Relaxed point defects in InAl4Sb5 (Imm2)

Each is one defect in a periodic cell, named by the atoms that it adds and removes. Nearby atoms may have rearranged, and its site needn't be the most stable one. Unless it was free, the lattice is the bulk crystal's, which may come from another functional.

One interstitial Al atom (Al41In10Sb50, charge +3), relaxed in r2SCAN+rVV10:
101
Lattice="2.2007 -11.0107 9.3455 8.803 0 -12.4606 6.6022 11.0107 9.3455" pbc="T T T"
Al 8.812 0.001 -9.384
Sb 6.554 -0.001 -7.91
Sb 10.998 4.44 -7.709
Al 8.794 -4.471 -6.208
In 8.805 -0.001 -6.079
Sb 8.778 -6.631 -4.63
Sb 8.795 -2.365 -4.59
Sb 8.795 2.362 -4.592
Sb 13.185 6.631 -4.632
Al 11.001 -6.472 -3.182
Al 10.996 -2.262 -3.077
Al 6.591 -2.249 -3.076
Al 10.99 2.238 -3.072
Al 6.597 2.254 -3.07
Al 10.991 6.535 -3.097
Sb 2.261 0.003 -1.716
Sb 6.602 0.001 -1.682
Sb 10.996 -0.012 -1.677
Sb 11.004 -8.671 -1.493
Sb 6.599 -4.402 -1.506
Sb 11.002 -4.421 -1.489
Sb 6.602 4.409 -1.504
Sb 10.991 4.398 -1.505
Sb 15.41 8.683 -1.497
Al 8.723 -8.688 0.014
Al 4.405 -4.463 0.023
Al 8.79 -4.446 0.021
Al 13.217 -4.438 0.019
In 4.419 0.011 0.045
In 8.797 -0.001 0.042
In 13.204 0.009 0.02
Al 13.189 4.442 0.01
Al 8.795 4.451 0.026
Al 13.13 8.685 0.014
Sb 4.395 -6.603 1.612
Sb 8.801 -6.584 1.626
Sb 4.427 -2.318 1.602
Sb 8.8 -2.323 1.62
Sb 13.195 -2.307 1.607
Sb 4.424 2.337 1.604
Sb 8.796 2.322 1.615
Sb 13.191 2.324 1.608
Sb 8.797 6.605 1.604
Sb 13.199 6.579 1.619
Al 6.588 -6.543 3.132
Al 10.995 -6.532 3.15
Al 2.275 -2.32 3.145
Al 6.611 -2.276 3.138
Al 11 -2.258 3.124
Al 15.403 -2.26 3.095
Al 2.275 2.336 3.147
Al 6.611 2.282 3.137
Al 10.993 2.263 3.123
Al 15.399 2.26 3.093
Al 10.985 6.54 3.126
Al 6.604 6.565 3.134
Sb 6.592 0.004 4.506
Sb 10.96 0.004 4.517
Sb 15.325 0.002 4.503
Sb 2.255 0.007 4.562
Sb 6.617 -8.658 4.745
Sb 6.609 -4.406 4.73
Sb 10.993 -4.387 4.731
Sb 6.604 4.419 4.724
Sb 10.996 4.402 4.721
Sb 11.014 8.66 4.738
Sb 2.199 -4.425 4.75
Al 4.389 -8.747 6.226
Al 4.415 -4.457 6.249
In 13.14 -0.004 6.243
Al 4.418 4.467 6.249
Al 8.799 4.451 6.247
Al 13.185 4.466 6.249
Al 8.79 8.75 6.226
Al 8.801 -4.451 6.262
In 8.785 0.005 6.263
In 4.588 0.006 6.411
Sb 4.425 -6.617 7.833
Sb 8.792 -2.313 7.844
Sb 13.177 -2.324 7.82
Sb 8.795 2.329 7.841
Sb 13.17 2.317 7.819
Sb 8.825 6.618 7.825
Sb 4.392 -2.353 7.878
Sb 4.383 2.365 7.878
Al 6.603 6.48 9.274
Al 6.614 -6.531 9.371
Al 10.989 -2.279 9.354
Al 6.614 -2.242 9.378
Al 6.612 2.272 9.364
Al 10.987 2.276 9.358
Sb 11.002 0 10.725
Sb 6.6 0.021 10.767
Sb 6.607 -4.39 10.959
Sb 6.599 4.43 10.964
In 8.803 0.001 12.472
Al 8.805 4.45 12.481
In 13.027 0.002 12.608
Sb 8.805 -2.307 14.064
Sb 8.803 2.314 14.063
In 8.787 0.008 18.541

Sb in place of one Al atom (Al39In10Sb51, charge +2), relaxed in r2SCAN+rVV10:
100
Lattice="2.2007 -11.0107 9.3455 8.803 0 -12.4606 6.6022 11.0107 9.3455" pbc="T T T"
Sb 6.608 -0.008 -7.942
Sb 11.009 4.398 -7.732
Al 8.805 -4.391 -6.275
In 8.8 0.012 -6.223
Sb 8.654 -6.621 -4.75
Sb 8.791 -2.311 -4.633
Sb 8.802 2.316 -4.626
Sb 13.204 6.604 -4.64
Al 11.004 -2.203 -3.167
Sb 11.001 -6.563 -3.116
Al 6.587 -2.25 -3.126
Al 6.603 2.247 -3.119
Al 11.005 2.254 -3.123
Al 11.007 6.551 -3.112
Sb 2.22 -0.024 -1.714
Sb 6.604 -0.004 -1.718
Sb 11.002 0.006 -1.698
Sb 6.587 -4.389 -1.53
Sb 6.611 4.401 -1.54
Sb 11.001 4.397 -1.531
Sb 15.403 8.672 -1.512
Sb 11.002 -8.844 -1.43
Sb 11.006 -4.271 -1.42
Al 8.73 -8.746 0.035
Al 4.385 -4.459 0.004
Al 8.732 -4.465 0.048
Al 13.277 -4.468 0.045
In 4.416 -0.017 0.004
In 8.793 0.01 0.005
In 13.215 0.001 -0.002
Al 13.203 4.449 -0.011
Al 8.808 4.453 0.005
Al 13.196 8.752 -0.014
Sb 4.401 -6.611 1.581
Sb 8.805 -6.611 1.615
Sb 4.407 -2.327 1.594
Sb 8.809 -2.306 1.598
Sb 13.194 -2.308 1.596
Sb 4.418 2.3 1.597
Sb 8.801 2.322 1.595
Sb 13.19 2.325 1.594
Sb 8.804 6.607 1.583
Sb 13.191 6.602 1.577
Al 6.584 -6.557 3.12
Al 11.007 -6.559 3.139
Al 2.206 -2.254 3.094
Al 6.599 -2.255 3.108
Al 11.002 -2.262 3.119
Al 15.407 -2.281 3.1
Al 10.994 2.245 3.11
Al 15.414 2.175 3.055
Al 6.615 2.251 3.121
Al 6.619 6.554 3.126
Al 10.996 6.559 3.113
Al 2.269 2.263 3.15
Sb 2.19 -0.012 4.517
Sb 6.606 -0.006 4.515
Sb 10.991 -0.004 4.513
Sb 15.371 -0.025 4.514
Sb 6.609 -8.69 4.708
Sb 2.201 -4.408 4.681
Sb 6.617 -4.403 4.701
Sb 11.008 -4.402 4.708
Sb 6.603 4.399 4.702
Sb 10.99 4.4 4.69
Sb 11.002 8.693 4.702
Al 4.385 -8.833 6.174
Al 4.396 -4.386 6.19
Al 8.811 -4.447 6.236
In 4.406 0.015 6.222
In 8.797 0.002 6.237
In 13.177 -0.023 6.235
Al 4.419 4.449 6.246
Al 8.795 4.445 6.239
Al 8.803 8.734 6.216
Al 13.135 4.448 6.285
Sb 4.547 -6.617 7.712
Sb 4.411 -2.303 7.826
Sb 8.808 -2.316 7.824
Sb 13.202 -2.329 7.827
Sb 4.4 2.314 7.829
Sb 8.796 2.316 7.827
Sb 13.185 2.297 7.825
Sb 8.8 6.601 7.815
Al 11.003 -2.263 9.338
Al 6.616 -2.245 9.335
Al 10.984 2.249 9.344
Al 6.6 2.252 9.335
Al 6.601 6.545 9.339
In 6.594 10.922 9.279
Al 6.668 -6.558 9.404
Sb 6.602 0.002 10.743
Sb 11.003 -0.006 10.737
Sb 6.622 -4.385 10.933
Sb 6.597 4.397 10.925
In 8.805 -0.024 12.448
Al 8.797 4.448 12.44
In 13.19 -0.003 12.457
Sb 8.801 2.312 14.025
Sb 8.803 -2.32 14.058

Sb in place of one In atom (Al40In9Sb51, charge +2), relaxed in r2SCAN+rVV10:
100
Lattice="2.2007 -11.0107 9.3455 8.803 0 -12.4606 6.6022 11.0107 9.3455" pbc="T T T"
Sb 6.611 -0.005 -7.915
Sb 10.985 4.398 -7.767
Al 8.798 -4.44 -6.23
In 8.807 -0.002 -6.193
Sb 8.79 -6.595 -4.641
Sb 8.8 -2.325 -4.621
Sb 8.798 2.321 -4.622
Sb 13.179 6.579 -4.649
Al 11.006 -6.526 -3.162
Al 6.6 -2.264 -3.11
Al 11.004 -2.276 -3.118
Al 10.999 2.24 -3.113
Al 6.601 2.261 -3.108
Al 10.989 6.525 -3.106
Sb 2.268 -0.003 -1.718
Sb 6.589 -0.001 -1.717
Sb 10.985 -0.019 -1.712
Sb 11.001 -8.655 -1.493
Sb 6.605 -4.406 -1.522
Sb 11.008 -4.421 -1.502
Sb 6.606 4.406 -1.522
Sb 11.005 4.38 -1.513
Sb 15.403 8.652 -1.503
Al 8.744 -8.784 0.017
Al 4.412 -4.472 0.007
Al 8.797 -4.458 0.012
Al 13.222 -4.451 0.01
In 8.792 -0.003 0.012
In 13.191 -0.003 -0.012
Al 8.803 4.448 0.01
Al 13.2 4.441 0.017
Al 13.15 8.774 0.015
In 4.458 0 0.081
Sb 4.403 -6.617 1.596
Sb 8.808 -6.62 1.586
Sb 4.426 -2.341 1.605
Sb 8.811 -2.321 1.599
Sb 13.204 -2.303 1.606
Sb 4.417 2.344 1.601
Sb 8.802 2.315 1.598
Sb 13.205 2.296 1.61
Sb 8.802 6.604 1.59
Sb 13.207 6.61 1.585
Al 6.597 -6.573 3.127
Al 10.999 -6.566 3.126
Al 6.624 -2.263 3.126
Al 11.004 -2.267 3.118
Al 15.423 -2.316 3.093
Al 2.253 -2.232 3.127
Al 2.252 2.227 3.132
Al 6.615 2.252 3.123
Al 10.997 2.26 3.112
Al 15.421 2.296 3.099
Al 6.605 6.544 3.117
Al 10.991 6.57 3.121
Sb 2.203 -0.004 4.546
Sb 6.606 -0.004 4.52
Sb 11.006 -0.001 4.508
Sb 15.329 -0.012 4.51
Sb 6.6 -8.711 4.729
Sb 2.187 -4.399 4.693
Sb 6.611 -4.412 4.703
Sb 11 -4.411 4.706
Sb 6.599 4.4 4.706
Sb 11.002 4.409 4.695
Sb 11.001 8.709 4.726
Al 4.377 -8.707 6.212
Al 8.802 -4.456 6.238
Al 4.404 -4.432 6.216
In 8.804 -0.001 6.241
Al 4.395 4.421 6.219
Al 8.801 4.438 6.224
Al 13.189 4.462 6.232
Al 8.78 8.7 6.214
In 4.42 -0.004 6.251
In 13.135 -0.009 6.307
Sb 4.413 -6.586 7.812
Sb 4.4 -2.321 7.833
Sb 8.798 -2.319 7.822
Sb 13.184 -2.349 7.832
Sb 4.391 2.314 7.834
Sb 8.797 2.319 7.827
Sb 13.182 2.334 7.829
Sb 8.817 6.587 7.822
Al 6.612 -6.536 9.348
Al 6.603 -2.25 9.338
Al 10.982 -2.268 9.347
Al 6.596 2.27 9.333
Al 10.983 2.253 9.349
Al 6.595 6.518 9.287
Sb 6.587 0.013 10.738
Sb 11 -0.006 10.739
Sb 6.609 -4.39 10.938
Sb 6.597 4.419 10.948
In 8.79 -0.005 12.438
In 13.185 -0.001 12.463
Al 8.805 4.457 12.46
Sb 8.803 -2.316 14.043
Sb 8.798 2.309 14.042
Sb 8.797 0 18.668

In in place of one Sb atom (Al40In11Sb49, charge -2), relaxed in r2SCAN+rVV10:
100
Lattice="2.2007 -11.0107 9.3455 8.803 0 -12.4606 6.6022 11.0107 9.3455" pbc="T T T"
Sb 6.625 -0.006 -7.93
Sb 11.003 4.404 -7.759
Al 8.776 -4.461 -6.246
In 4.412 -0.003 -6.227
In 8.815 0 -6.183
Sb 8.809 -2.356 -4.65
Sb 8.799 2.357 -4.651
Sb 8.817 -6.607 -4.636
Sb 13.21 6.604 -4.627
Al 11.007 -6.58 -3.089
Al 11.004 -2.257 -3.1
Al 6.615 -2.226 -3.127
Al 6.614 2.228 -3.118
Al 10.997 2.246 -3.111
Al 11 6.577 -3.101
In 15.382 10.984 -3.117
In 10.997 -0.001 -1.888
Sb 2.178 -0.011 -1.719
Sb 6.624 -0.002 -1.677
Sb 11.006 -8.727 -1.517
Sb 6.602 -4.384 -1.538
Sb 11.007 -4.432 -1.533
Sb 6.605 4.391 -1.527
Sb 10.993 4.427 -1.548
Sb 15.405 8.672 -1.513
In 8.985 0.001 -0.09
In 13.004 -0.014 -0.085
Al 8.801 -8.769 -0.007
Al 4.409 -4.448 0.001
Al 8.806 -4.421 -0.001
Al 13.195 -4.442 0.013
In 4.399 0.001 -0.024
Al 8.812 4.43 0.011
Al 13.176 4.416 0.001
Al 13.199 8.752 0
Sb 8.793 -6.598 1.549
Sb 4.397 -6.611 1.583
Sb 4.404 -2.311 1.597
Sb 8.784 -2.29 1.593
Sb 13.222 -2.303 1.597
Sb 4.398 2.31 1.599
Sb 8.779 2.293 1.595
Sb 13.217 2.285 1.591
Sb 8.804 6.614 1.571
Sb 13.187 6.586 1.566
Al 6.611 -6.57 3.102
Al 10.979 -6.552 3.097
Al 2.204 -2.261 3.115
Al 6.614 -2.269 3.113
Al 11 -2.27 3.082
Al 15.395 -2.277 3.11
Al 2.202 2.244 3.121
Al 6.608 2.264 3.113
Al 10.999 2.266 3.077
Al 15.388 2.266 3.109
Al 6.603 6.569 3.1
Al 10.997 6.553 3.115
Sb 2.203 -0.009 4.532
Sb 6.579 -0.001 4.519
Sb 10.988 0.002 4.489
Sb 15.393 -0.004 4.503
Sb 6.609 -8.693 4.711
Sb 2.199 -4.415 4.704
Sb 6.609 -4.425 4.694
Sb 11.008 -4.398 4.698
Sb 6.605 4.423 4.691
Sb 11.006 4.397 4.704
Sb 11.009 8.688 4.711
Al 4.401 -8.765 6.218
Al 4.418 -4.47 6.222
Al 8.809 -4.465 6.232
In 8.798 -0.004 6.215
In 13.182 0.018 6.207
Al 8.801 4.446 6.23
Al 4.415 4.46 6.223
Al 13.209 4.467 6.231
Al 8.8 8.745 6.215
In 4.398 -0.006 6.274
Sb 4.396 -6.623 7.819
Sb 4.398 -2.36 7.814
Sb 8.798 -2.32 7.82
Sb 13.207 -2.284 7.817
Sb 8.791 2.31 7.824
Sb 13.203 2.326 7.819
Sb 4.397 2.352 7.812
Sb 8.803 6.601 7.821
Al 6.603 -6.563 9.349
Al 6.591 -2.234 9.338
Al 11.003 -2.249 9.329
Al 6.583 2.217 9.341
Al 10.998 2.253 9.33
Al 6.602 6.53 9.36
Sb 11.021 0.003 10.745
Sb 6.566 -0.008 10.789
Sb 6.596 -4.397 10.925
Sb 6.592 4.374 10.937
In 8.795 0.001 12.435
Al 8.793 4.442 12.462
Sb 8.799 -2.312 14.051
Sb 8.799 2.309 14.059

Al in place of one Sb atom (Al41In10Sb49, charge -2), relaxed in r2SCAN+rVV10:
100
Lattice="2.2007 -11.0107 9.3455 8.803 0 -12.4606 6.6022 11.0107 9.3455" pbc="T T T"
Sb 6.617 -0.006 -7.933
Sb 11.002 4.404 -7.76
Al 8.784 -4.453 -6.237
In 4.403 -0.002 -6.229
In 8.808 -0.003 -6.186
Sb 8.812 -6.611 -4.644
Sb 8.822 -2.347 -4.634
Sb 8.812 2.344 -4.636
Sb 13.204 6.606 -4.638
Al 11.003 -6.564 -3.097
Al 6.616 -2.229 -3.13
Al 11.004 -2.182 -3.054
Al 6.615 2.225 -3.12
Al 10.997 2.174 -3.063
Al 11 6.561 -3.104
In 15.388 10.994 -3.122
Al 10.995 -0.001 -1.835
Sb 2.188 -0.008 -1.719
Sb 6.642 -0.005 -1.679
Sb 10.996 4.405 -1.552
Sb 11.004 -8.714 -1.523
Sb 6.605 -4.388 -1.538
Sb 11.004 -4.41 -1.54
Sb 6.606 4.389 -1.529
Sb 15.403 8.679 -1.518
In 9.039 -0.003 -0.137
In 12.95 -0.013 -0.136
Al 8.802 -8.767 -0.007
Al 4.408 -4.449 -0.002
Al 8.811 -4.425 0.002
Al 13.189 -4.44 0.013
In 4.414 -0.001 -0.028
Al 8.816 4.426 0.01
Al 13.176 4.417 0.005
Al 13.199 8.75 -0.002
Sb 4.398 -6.611 1.584
Sb 8.798 -6.601 1.559
Sb 4.405 -2.312 1.595
Sb 8.791 -2.278 1.578
Sb 13.212 -2.287 1.579
Sb 4.398 2.31 1.597
Sb 8.787 2.275 1.577
Sb 13.211 2.269 1.573
Sb 8.802 6.608 1.574
Sb 13.192 6.589 1.571
Al 6.61 -6.566 3.107
Al 10.987 -6.562 3.108
Al 2.203 -2.258 3.112
Al 6.62 -2.263 3.104
Al 11 -2.272 3.078
Al 15.386 -2.271 3.1
Al 2.2 2.246 3.117
Al 6.615 2.257 3.102
Al 11 2.263 3.073
Al 15.381 2.259 3.098
Al 6.599 6.566 3.104
Al 10.997 6.555 3.115
Sb 2.2 -0.007 4.53
Sb 6.581 -0.002 4.517
Sb 10.992 -0.001 4.489
Sb 15.398 -0.004 4.501
Sb 6.608 -8.693 4.712
Sb 2.199 -4.413 4.701
Sb 6.608 -4.415 4.695
Sb 11.007 -4.4 4.697
Sb 6.603 4.414 4.69
Sb 11.005 4.395 4.7
Sb 11.007 8.689 4.712
Al 4.399 -8.761 6.217
Al 4.413 -4.456 6.228
Al 8.809 -4.465 6.232
In 8.8 -0.005 6.215
In 13.187 0.009 6.208
Al 4.41 4.449 6.228
Al 8.801 4.444 6.227
Al 13.208 4.462 6.23
Al 8.798 8.747 6.216
In 4.4 -0.005 6.27
Sb 4.397 -6.617 7.816
Sb 4.386 -2.347 7.829
Sb 8.799 -2.321 7.821
Sb 13.206 -2.297 7.816
Sb 4.382 2.341 7.826
Sb 8.792 2.31 7.825
Sb 13.203 2.32 7.819
Sb 8.802 6.601 7.819
Al 6.604 -6.561 9.349
Al 11.002 -2.254 9.33
Al 6.59 -2.232 9.337
Al 6.582 2.219 9.339
Al 10.998 2.25 9.332
Al 6.597 6.537 9.354
Sb 11.007 -0.001 10.746
Sb 6.55 -0.006 10.787
Sb 6.593 -4.395 10.927
Sb 6.589 4.379 10.934
In 8.778 -0.001 12.436
Al 8.791 4.442 12.46
Sb 8.797 -2.313 14.053
Sb 8.797 2.309 14.057
